Relaxed structures: Cmcm ZrGe2(010) on P-3m1 Nd2O3(0001)

5 cells of ZrGe2(010) on 6 of Nd2O3(0001), with [001] along [11-20]; the film is strained by +4.8% and +2.1% in the plane and −2.4% along its normal. The learned potential PET-MAD placed the film on the substrate, for up to three pairs of terminations. DFT then relaxed up to 6 Å on each side of the interface, with the rest of the substrate held and the rest of the film rigid, and the same atoms of each slab alone.

The interface (40 Ge, 48 Nd, 72 O and 20 Zr atoms), relaxed in r2SCAN+rVV10:
180
Lattice="3.8412 0 0 0 19.9593 0 0 0 51.2" pbc="T T F"
O 3.841 2.216 6.839
O 1.92 5.543 6.839
O 3.841 8.869 6.839
O 1.92 12.196 6.839
O 3.841 15.522 6.839
O 1.92 18.849 6.839
Nd 1.919 1.106 7.522
Nd 3.84 4.432 7.522
Nd 1.919 7.759 7.522
Nd 3.84 11.085 7.522
Nd 1.919 14.412 7.522
Nd 3.84 17.739 7.522
O 0.003 0.006 9.09
O 1.924 3.333 9.09
O 0.003 6.659 9.09
O 1.924 9.986 9.09
O 0.003 13.312 9.09
O 1.924 16.639 9.09
Nd 3.839 2.217 10.623
Nd 1.919 5.543 10.623
Nd 3.839 8.87 10.623
Nd 1.919 12.196 10.623
Nd 3.839 15.523 10.623
Nd 1.919 18.849 10.623
O 1.922 1.11 11.318
O 0.002 4.436 11.318
O 1.922 7.763 11.318
O 0.002 11.09 11.318
O 1.922 14.416 11.318
O 0.002 17.743 11.318
O 0 2.218 13.129
O 1.921 5.544 13.129
O 0 8.871 13.129
O 1.921 12.197 13.129
O 0 15.524 13.129
O 1.921 18.851 13.129
Nd 1.921 1.109 13.771
Nd 0 4.435 13.771
Nd 1.921 7.762 13.771
Nd 0 11.088 13.771
Nd 1.921 14.415 13.771
Nd 0 17.742 13.771
O 0 0 15.248
O 1.921 3.327 15.248
O 0 6.653 15.248
O 1.921 9.98 15.248
O 0 13.306 15.248
O 1.921 16.633 15.248
Nd 0 2.218 16.726
Nd 1.921 5.544 16.726
Nd 0 8.871 16.726
Nd 1.921 12.197 16.726
Nd 0 15.524 16.726
Nd 1.921 18.851 16.726
O 1.921 1.109 17.368
O 0 4.435 17.368
O 1.921 7.762 17.368
O 0 11.088 17.368
O 1.921 14.415 17.368
O 0 17.742 17.368
O 0 2.218 19.112
O 1.921 5.544 19.112
O 0 8.871 19.112
O 1.921 12.197 19.112
O 0 15.524 19.112
O 1.921 18.851 19.112
Nd 1.921 1.109 19.755
Nd 0 4.435 19.755
Nd 1.921 7.762 19.755
Nd 0 11.088 19.755
Nd 1.921 14.415 19.755
Nd 0 17.742 19.755
O 0 0 21.232
O 1.921 3.327 21.232
O 0 6.653 21.232
O 1.921 9.98 21.232
O 0 13.306 21.232
O 1.921 16.633 21.232
Nd 0 2.218 22.709
Nd 1.921 5.544 22.709
Nd 0 8.871 22.709
Nd 1.921 12.197 22.709
Nd 0 15.524 22.709
Nd 1.921 18.851 22.709
O 1.921 1.109 23.352
O 0 4.435 23.352
O 1.921 7.762 23.352
O 0 11.088 23.352
O 1.921 14.415 23.352
O 0 17.742 23.352
O 1.934 5.601 25.025
O 1.964 18.751 25.006
O 3.835 8.971 25.112
O 3.813 15.43 25.092
O 1.846 12.16 25.193
O 0.064 2.259 25.485
Nd 1.979 0.908 25.744
Nd 0.049 17.669 25.728
Nd 0.009 4.611 25.788
Nd 1.924 7.762 25.772
Nd 3.759 11.104 25.785
Nd 1.909 14.437 25.815
O 0.095 19.6 27.049
O 3.763 6.838 27.137
O 1.97 16.676 27.231
O 2.093 3.942 27.426
O 2.019 9.651 27.536
O 3.44 13.455 27.465
O 2.036 1.206 28.12
Nd 0.12 2.293 28.277
Nd 2.03 18.966 28.608
Nd 0.123 8.844 28.746
Nd 3.249 15.73 28.997
Nd 2.069 12.379 29.13
Nd 2.268 5.377 29.186
O 0.181 11.117 29.488
O 0.131 17.932 29.526
O 1.286 14.622 29.675
O 0.312 3.905 29.824
O 0.379 6.726 29.809
Ge 2.288 0.901 31.332
Ge 2.305 8.918 31.618
Zr 0.358 18.809 31.575
Zr 0.39 2.995 31.699
Zr 0.407 10.815 31.698
Zr 0.405 6.98 31.846
Zr 0.709 14.732 31.842
Ge 2.456 16.778 32.094
Ge 2.473 12.767 32.152
Ge 2.32 4.971 32.36
Ge 0.436 0.891 33.639
Ge 0.492 8.908 33.875
Ge 0.513 12.823 34.036
Ge 0.491 16.866 33.951
Ge 0.442 4.889 34.136
Zr 2.423 14.872 34.643
Zr 2.388 18.863 34.6
Zr 2.368 2.895 34.655
Zr 2.381 6.874 34.715
Zr 2.404 10.876 34.671
Ge 2.396 0.887 36.811
Ge 0.476 2.883 36.816
Ge 2.396 4.878 36.811
Ge 0.476 6.875 36.816
Ge 2.396 8.87 36.811
Ge 0.476 10.867 36.816
Ge 2.396 12.862 36.811
Ge 0.476 14.859 36.816
Ge 2.396 16.854 36.811
Ge 0.476 18.851 36.816
Zr 0.476 0.887 38.977
Zr 0.476 4.879 38.977
Zr 0.476 8.871 38.977
Zr 0.476 12.863 38.977
Zr 0.476 16.854 38.977
Ge 2.397 2.883 39.64
Ge 2.397 6.874 39.64
Ge 2.397 10.866 39.64
Ge 2.397 14.858 39.64
Ge 2.397 18.85 39.64
Ge 0.473 2.878 41.535
Ge 0.473 6.87 41.535
Ge 0.473 10.862 41.535
Ge 0.473 14.854 41.535
Ge 0.473 18.846 41.535
Zr 2.392 0.883 41.87
Zr 2.392 4.875 41.87
Zr 2.392 8.867 41.87
Zr 2.392 12.859 41.87
Zr 2.392 16.851 41.87
Ge 0.473 0.886 44.126
Ge 2.4 2.889 44.134
Ge 0.473 4.878 44.126
Ge 2.4 6.881 44.134
Ge 0.473 8.87 44.126
Ge 2.4 10.873 44.134
Ge 0.473 12.862 44.126
Ge 2.4 14.864 44.134
Ge 0.473 16.854 44.126
Ge 2.4 18.856 44.134

The strained slab of Cmcm ZrGe2(010) alone (40 Ge and 20 Zr atoms), relaxed in r2SCAN+rVV10:
60
Lattice="3.8412 0 0 0 19.9593 0 0 0 25.6" pbc="T T F"
Ge 2.361 0.677 6.618
Ge 2.361 4.672 6.603
Ge 2.361 8.665 6.606
Ge 2.36 12.659 6.614
Ge 2.36 16.647 6.586
Zr 0.44 2.677 6.722
Zr 0.44 6.668 6.721
Zr 0.44 10.661 6.722
Zr 0.439 14.657 6.718
Zr 0.44 18.637 6.718
Ge 0.44 0.679 8.733
Ge 0.44 4.672 8.731
Ge 0.44 8.664 8.733
Ge 0.44 12.657 8.733
Ge 0.44 16.647 8.728
Zr 2.361 2.673 9.507
Zr 2.36 6.67 9.508
Zr 2.36 10.658 9.506
Zr 2.361 14.652 9.51
Zr 2.36 18.645 9.507
Ge 2.36 0.68 11.66
Ge 0.44 2.677 11.664
Ge 2.36 4.672 11.66
Ge 0.44 6.669 11.664
Ge 2.36 8.664 11.66
Ge 0.44 10.661 11.664
Ge 2.36 12.656 11.66
Ge 0.44 14.653 11.664
Ge 2.36 16.648 11.66
Ge 0.44 18.644 11.664
Zr 0.44 0.681 13.825
Zr 0.44 4.673 13.825
Zr 0.44 8.664 13.825
Zr 0.44 12.656 13.825
Zr 0.44 16.648 13.825
Ge 2.361 2.676 14.489
Ge 2.361 6.668 14.489
Ge 2.361 10.66 14.489
Ge 2.361 14.652 14.489
Ge 2.361 18.644 14.489
Ge 0.437 2.672 16.384
Ge 0.437 6.664 16.384
Ge 0.437 10.656 16.384
Ge 0.437 14.647 16.384
Ge 0.437 18.639 16.384
Zr 2.356 0.677 16.718
Zr 2.356 4.669 16.718
Zr 2.356 8.661 16.718
Zr 2.356 12.652 16.718
Zr 2.356 16.644 16.718
Ge 0.437 0.68 18.975
Ge 2.363 2.682 18.983
Ge 0.437 4.672 18.975
Ge 2.363 6.674 18.983
Ge 0.437 8.664 18.975
Ge 2.363 10.666 18.983
Ge 0.437 12.655 18.975
Ge 2.363 14.658 18.983
Ge 0.437 16.647 18.975
Ge 2.363 18.65 18.983

The interface (40 Ge, 48 Nd, 72 O and 20 Zr atoms), relaxed in r2SCAN+rVV10:
180
Lattice="3.8412 0 0 0 19.9593 0 0 0 51.2" pbc="T T F"
O 3.841 2.216 6.718
O 1.92 5.543 6.718
O 3.841 8.869 6.718
O 1.92 12.196 6.718
O 3.841 15.522 6.718
O 1.92 18.849 6.718
Nd 1.919 1.106 7.4
Nd 3.84 4.432 7.4
Nd 1.919 7.759 7.4
Nd 3.84 11.085 7.4
Nd 1.919 14.412 7.4
Nd 3.84 17.739 7.4
O 0.003 0.006 8.969
O 1.924 3.333 8.969
O 0.003 6.659 8.969
O 1.924 9.986 8.969
O 0.003 13.312 8.969
O 1.924 16.639 8.969
Nd 3.839 2.217 10.502
Nd 1.919 5.543 10.502
Nd 3.839 8.87 10.502
Nd 1.919 12.196 10.502
Nd 3.839 15.523 10.502
Nd 1.919 18.849 10.502
O 1.922 1.11 11.197
O 0.002 4.436 11.197
O 1.922 7.763 11.197
O 0.002 11.09 11.197
O 1.922 14.416 11.197
O 0.002 17.743 11.197
O 0 2.218 13.007
O 1.921 5.544 13.007
O 0 8.871 13.007
O 1.921 12.197 13.007
O 0 15.524 13.007
O 1.921 18.851 13.007
Nd 1.921 1.109 13.65
Nd 0 4.435 13.65
Nd 1.921 7.762 13.65
Nd 0 11.088 13.65
Nd 1.921 14.415 13.65
Nd 0 17.742 13.65
O 0 0 15.127
O 1.921 3.327 15.127
O 0 6.653 15.127
O 1.921 9.98 15.127
O 0 13.306 15.127
O 1.921 16.633 15.127
Nd 0 2.218 16.604
Nd 1.921 5.544 16.604
Nd 0 8.871 16.604
Nd 1.921 12.197 16.604
Nd 0 15.524 16.604
Nd 1.921 18.851 16.604
O 1.921 1.109 17.247
O 0 4.435 17.247
O 1.921 7.762 17.247
O 0 11.088 17.247
O 1.921 14.415 17.247
O 0 17.742 17.247
O 0 2.218 18.991
O 1.921 5.544 18.991
O 0 8.871 18.991
O 1.921 12.197 18.991
O 0 15.524 18.991
O 1.921 18.851 18.991
Nd 1.921 1.109 19.633
Nd 0 4.435 19.633
Nd 1.921 7.762 19.633
Nd 0 11.088 19.633
Nd 1.921 14.415 19.633
Nd 0 17.742 19.633
O 0 0 21.111
O 1.921 3.327 21.111
O 0 6.653 21.111
O 1.921 9.98 21.111
O 0 13.306 21.111
O 1.921 16.633 21.111
Nd 0 2.218 22.588
Nd 1.921 5.544 22.588
Nd 0 8.871 22.588
Nd 1.921 12.197 22.588
Nd 0 15.524 22.588
Nd 1.921 18.851 22.588
O 1.921 1.109 23.23
O 0 4.435 23.23
O 1.921 7.762 23.23
O 0 11.088 23.23
O 1.921 14.415 23.23
O 0 17.742 23.23
O 1.921 12.175 24.917
O 1.919 18.88 24.942
O 3.839 2.243 24.964
O 0.002 8.847 24.95
O 3.84 15.516 25.145
O 1.923 5.512 25.249
Nd 1.919 1.13 25.602
Nd 1.921 7.804 25.647
Nd 0.001 11.082 25.581
Nd 3.839 17.781 25.604
Nd 1.92 14.317 25.684
Nd 0.003 4.356 25.827
O 0.002 12.966 27.003
O 1.917 17.056 27.148
O 3.836 0.085 27.239
O 1.911 2.858 27.209
O 1.924 10.052 27.167
O 0.021 7.098 27.311
O 1.922 14.556 28.174
O 3.828 4.599 28.357
Nd 1.923 12.304 28.505
Nd 0.001 15.699 28.477
Nd 0 9.034 28.628
Nd 1.918 18.952 28.557
Nd 3.834 2.253 28.659
Nd 1.906 5.848 28.757
O 0.003 11.242 29.328
O 3.838 17.858 29.347
O 1.915 1.056 29.619
O 1.921 8.167 29.608
Ge 3.84 10.784 31.241
Ge 3.837 18.492 31.263
Ge 3.839 14.585 31.403
Ge 3.839 6.464 31.543
Zr 1.916 0.74 31.694
Ge 3.837 2.772 31.715
Zr 1.919 8.527 31.753
Zr 1.918 12.69 32.22
Zr 1.917 16.57 32.161
Zr 1.917 4.644 32.258
Ge 3.838 0.649 34.126
Ge 3.839 8.682 34.101
Ge 1.918 6.725 34.226
Ge 1.918 10.616 34.198
Ge 1.918 18.646 34.162
Ge 1.918 2.598 34.265
Ge 3.839 4.682 34.339
Ge 3.839 12.64 34.297
Ge 1.918 14.636 34.289
Ge 3.838 16.616 34.264
Zr 3.838 2.658 36.416
Zr 3.838 6.65 36.416
Zr 3.838 10.642 36.416
Zr 3.838 14.633 36.416
Zr 3.838 18.625 36.416
Ge 1.918 0.662 37.08
Ge 1.918 4.653 37.08
Ge 1.918 8.645 37.08
Ge 1.918 12.637 37.08
Ge 1.918 16.629 37.08
Ge 3.839 0.662 38.806
Ge 3.839 4.654 38.806
Ge 3.839 8.645 38.806
Ge 3.839 12.637 38.806
Ge 3.839 16.629 38.806
Zr 1.918 2.658 39.473
Zr 1.918 6.65 39.473
Zr 1.918 10.642 39.473
Zr 1.918 14.633 39.473
Zr 1.918 18.625 39.473
Ge 1.92 0.661 41.667
Ge 0.003 2.66 41.689
Ge 1.92 4.653 41.667
Ge 0.003 6.652 41.689
Ge 1.92 8.645 41.667
Ge 0.003 10.644 41.689
Ge 1.92 12.636 41.667
Ge 0.003 14.636 41.689
Ge 1.92 16.628 41.667
Ge 0.003 18.627 41.689
Zr 3.835 0.663 43.803
Zr 3.835 4.655 43.803
Zr 3.835 8.647 43.803
Zr 3.835 12.638 43.803
Zr 3.835 16.63 43.803
Ge 1.917 2.661 44.244
Ge 1.917 6.653 44.244
Ge 1.917 10.645 44.244
Ge 1.917 14.636 44.244
Ge 1.917 18.628 44.244

The strained slab of Cmcm ZrGe2(010) alone (40 Ge and 20 Zr atoms), relaxed in r2SCAN+rVV10:
60
Lattice="3.8412 0 0 0 19.9593 0 0 0 25.6" pbc="T T F"
Ge 3.831 2.624 6.419
Ge 3.831 6.616 6.419
Ge 3.831 10.608 6.419
Ge 3.831 14.6 6.419
Ge 3.831 18.592 6.419
Zr 1.911 0.628 6.947
Zr 1.911 4.62 6.947
Zr 1.911 8.612 6.947
Zr 1.911 12.604 6.947
Zr 1.911 16.596 6.947
Ge 3.832 0.626 9.101
Ge 1.911 2.624 9.099
Ge 3.832 4.618 9.101
Ge 1.911 6.616 9.099
Ge 3.832 8.609 9.101
Ge 1.911 10.607 9.099
Ge 3.832 12.601 9.101
Ge 1.911 14.599 9.099
Ge 3.832 16.593 9.101
Ge 1.911 18.591 9.099
Zr 3.831 2.622 11.272
Zr 3.831 6.614 11.272
Zr 3.831 10.606 11.272
Zr 3.831 14.598 11.272
Zr 3.831 18.59 11.272
Ge 1.912 0.626 11.936
Ge 1.912 4.618 11.936
Ge 1.912 8.61 11.936
Ge 1.912 12.602 11.936
Ge 1.912 16.593 11.936
Ge 3.832 0.626 13.662
Ge 3.832 4.618 13.662
Ge 3.832 8.61 13.662
Ge 3.832 12.602 13.662
Ge 3.832 16.593 13.662
Zr 1.911 2.622 14.329
Zr 1.911 6.614 14.329
Zr 1.911 10.606 14.329
Zr 1.911 14.598 14.329
Zr 1.911 18.59 14.329
Ge 1.913 0.625 16.523
Ge 3.837 2.624 16.545
Ge 1.913 4.617 16.523
Ge 3.837 6.616 16.545
Ge 1.913 8.609 16.523
Ge 3.837 10.608 16.545
Ge 1.913 12.601 16.523
Ge 3.837 14.6 16.545
Ge 1.913 16.593 16.523
Ge 3.837 18.592 16.545
Zr 3.828 0.627 18.66
Zr 3.828 4.619 18.66
Zr 3.828 8.611 18.66
Zr 3.828 12.603 18.66
Zr 3.828 16.595 18.66
Ge 1.91 2.625 19.1
Ge 1.91 6.617 19.1
Ge 1.91 10.609 19.1
Ge 1.91 14.601 19.1
Ge 1.91 18.593 19.1

The interface (40 Ge, 48 Nd, 72 O and 20 Zr atoms), relaxed in r2SCAN+rVV10:
180
Lattice="3.8412 0 0 0 19.9593 0 0 0 51.2" pbc="T T F"
O 3.841 2.216 6.838
O 1.92 5.543 6.838
O 3.841 8.869 6.838
O 1.92 12.196 6.838
O 3.841 15.522 6.838
O 1.92 18.849 6.838
Nd 1.919 1.106 7.521
Nd 3.84 4.432 7.521
Nd 1.919 7.759 7.521
Nd 3.84 11.085 7.521
Nd 1.919 14.412 7.521
Nd 3.84 17.739 7.521
O 0.003 0.006 9.09
O 1.924 3.333 9.09
O 0.003 6.659 9.09
O 1.924 9.986 9.09
O 0.003 13.312 9.09
O 1.924 16.639 9.09
Nd 3.839 2.217 10.623
Nd 1.919 5.543 10.623
Nd 3.839 8.87 10.623
Nd 1.919 12.196 10.623
Nd 3.839 15.523 10.623
Nd 1.919 18.849 10.623
O 1.922 1.11 11.317
O 0.002 4.436 11.317
O 1.922 7.763 11.317
O 0.002 11.09 11.317
O 1.922 14.416 11.317
O 0.002 17.743 11.317
O 0 2.218 13.128
O 1.921 5.544 13.128
O 0 8.871 13.128
O 1.921 12.197 13.128
O 0 15.524 13.128
O 1.921 18.851 13.128
Nd 1.921 1.109 13.77
Nd 0 4.435 13.77
Nd 1.921 7.762 13.77
Nd 0 11.088 13.77
Nd 1.921 14.415 13.77
Nd 0 17.742 13.77
O 0 0 15.248
O 1.921 3.327 15.248
O 0 6.653 15.248
O 1.921 9.98 15.248
O 0 13.306 15.248
O 1.921 16.633 15.248
Nd 0 2.218 16.725
Nd 1.921 5.544 16.725
Nd 0 8.871 16.725
Nd 1.921 12.197 16.725
Nd 0 15.524 16.725
Nd 1.921 18.851 16.725
O 1.921 1.109 17.367
O 0 4.435 17.367
O 1.921 7.762 17.367
O 0 11.088 17.367
O 1.921 14.415 17.367
O 0 17.742 17.367
O 0 2.218 19.112
O 1.921 5.544 19.112
O 0 8.871 19.112
O 1.921 12.197 19.112
O 0 15.524 19.112
O 1.921 18.851 19.112
Nd 1.921 1.109 19.754
Nd 0 4.435 19.754
Nd 1.921 7.762 19.754
Nd 0 11.088 19.754
Nd 1.921 14.415 19.754
Nd 0 17.742 19.754
O 0 0 21.231
O 1.921 3.327 21.231
O 0 6.653 21.231
O 1.921 9.98 21.231
O 0 13.306 21.231
O 1.921 16.633 21.231
Nd 0 2.218 22.709
Nd 1.921 5.544 22.709
Nd 0 8.871 22.709
Nd 1.921 12.197 22.709
Nd 0 15.524 22.709
Nd 1.921 18.851 22.709
O 1.921 1.109 23.351
O 0 4.435 23.351
O 1.921 7.762 23.351
O 0 11.088 23.351
O 1.921 14.415 23.351
O 0 17.742 23.351
O 3.839 15.573 25.046
O 0.001 2.242 25.08
O 1.921 5.527 25.071
O 0 8.761 25.108
O 1.919 12.21 25.212
O 1.921 18.859 25.339
Nd 1.922 1.167 25.725
Nd 0 4.481 25.692
Nd 1.918 14.444 25.73
Nd 1.921 7.766 25.809
Nd 3.84 10.979 25.807
Nd 0.001 17.663 25.872
O 1.921 9.868 26.979
O 0.001 6.186 27.345
O 1.914 16.296 27.278
O 0.005 0.512 27.383
O 1.924 3.376 27.364
O 3.835 13.73 27.371
O 0.001 11.23 28.379
O 3.837 17.978 28.396
Nd 0.004 2.41 28.639
Nd 1.922 5.62 28.738
O 1.922 7.808 28.663
Nd 0.001 9.007 28.683
Nd 1.92 12.352 28.652
Nd 3.834 15.666 28.687
Nd 1.917 19.15 28.764
O 1.926 1.537 29.712
O 1.9 14.473 29.766
O 0.001 4.476 29.861
Ge 1.957 10.273 31.487
Ge 0.016 19.8 31.55
Ge 1.92 1.973 31.556
Ge 0.002 3.813 31.601
Ge 3.836 12.227 31.601
Ge 2.087 14.256 31.582
Ge 1.942 18.011 31.678
Ge 1.917 6.454 31.775
Ge 0 8.233 31.773
Ge 0.011 16.234 31.805
Zr 1.916 4.298 33.728
Zr 1.925 0.181 33.787
Zr 1.908 12.171 33.815
Zr 1.918 8.27 33.931
Zr 1.911 16.188 33.938
Ge 3.839 2.235 34.432
Ge 3.837 6.232 34.427
Ge 3.836 10.24 34.433
Ge 3.838 18.199 34.447
Ge 3.834 14.167 34.461
Ge 1.915 2.227 36.23
Ge 1.915 6.219 36.23
Ge 1.915 10.211 36.23
Ge 1.915 14.202 36.23
Ge 1.915 18.194 36.23
Zr 3.835 0.231 36.897
Zr 3.835 4.223 36.897
Zr 3.835 8.215 36.897
Zr 3.835 12.207 36.897
Zr 3.835 16.199 36.897
Ge 1.914 0.232 39.062
Ge 3.835 2.227 39.058
Ge 1.914 4.223 39.062
Ge 3.835 6.219 39.058
Ge 1.914 8.215 39.062
Ge 3.835 10.21 39.058
Ge 1.914 12.207 39.062
Ge 3.835 14.202 39.058
Ge 1.914 16.199 39.062
Ge 3.835 18.194 39.058
Zr 1.913 2.223 41.186
Zr 1.913 6.215 41.186
Zr 1.913 10.207 41.186
Zr 1.913 14.198 41.186
Zr 1.913 18.19 41.186
Ge 3.833 0.229 41.966
Ge 3.833 4.221 41.966
Ge 3.833 8.213 41.966
Ge 3.833 12.205 41.966
Ge 3.833 16.197 41.966
Zr 3.831 2.224 43.949
Zr 3.831 6.216 43.949
Zr 3.831 10.207 43.949
Zr 3.831 14.199 43.949
Zr 3.831 18.191 43.949
Ge 1.913 0.227 44.077
Ge 1.913 4.218 44.077
Ge 1.913 8.21 44.077
Ge 1.913 12.202 44.077
Ge 1.913 16.194 44.077

The strained slab of Cmcm ZrGe2(010) alone (40 Ge and 20 Zr atoms), relaxed in r2SCAN+rVV10:
60
Lattice="3.8412 0 0 0 19.9593 0 0 0 25.6" pbc="T T F"
Ge 0.005 0.532 6.465
Ge 0.005 4.526 6.467
Ge 0.005 8.518 6.464
Ge 0.005 12.509 6.464
Ge 0.005 16.5 6.464
Ge 1.925 2.529 6.606
Ge 1.925 6.521 6.606
Ge 1.925 10.513 6.608
Ge 1.925 14.505 6.607
Ge 1.925 18.497 6.607
Zr 1.926 0.532 8.861
Zr 1.925 4.524 8.862
Zr 1.926 8.515 8.861
Zr 1.926 12.508 8.861
Zr 1.925 16.5 8.861
Ge 0.005 2.528 9.212
Ge 0.005 6.52 9.211
Ge 0.005 10.511 9.211
Ge 0.005 14.504 9.211
Ge 0.005 18.496 9.211
Ge 1.926 2.528 11.127
Ge 1.926 6.52 11.127
Ge 1.926 10.512 11.127
Ge 1.926 14.504 11.127
Ge 1.926 18.495 11.127
Zr 0.004 0.532 11.794
Zr 0.004 4.524 11.794
Zr 0.004 8.516 11.794
Zr 0.004 12.508 11.794
Zr 0.004 16.5 11.794
Ge 1.925 0.533 13.959
Ge 0.004 2.528 13.955
Ge 1.925 4.525 13.959
Ge 0.004 6.52 13.955
Ge 1.925 8.516 13.959
Ge 0.004 10.512 13.955
Ge 1.925 12.508 13.959
Ge 0.004 14.504 13.955
Ge 1.925 16.5 13.959
Ge 0.004 18.495 13.955
Zr 1.924 2.524 16.084
Zr 1.924 6.516 16.084
Zr 1.924 10.508 16.084
Zr 1.924 14.5 16.084
Zr 1.924 18.491 16.084
Ge 0.003 0.53 16.863
Ge 0.003 4.522 16.863
Ge 0.003 8.514 16.863
Ge 0.003 12.506 16.863
Ge 0.003 16.498 16.863
Zr 0.001 2.525 18.846
Zr 0.001 6.517 18.846
Zr 0.001 10.508 18.846
Zr 0.001 14.5 18.846
Zr 0.001 18.492 18.846
Ge 1.924 0.528 18.974
Ge 1.924 4.52 18.974
Ge 1.924 8.511 18.974
Ge 1.924 12.503 18.974
Ge 1.924 16.495 18.974
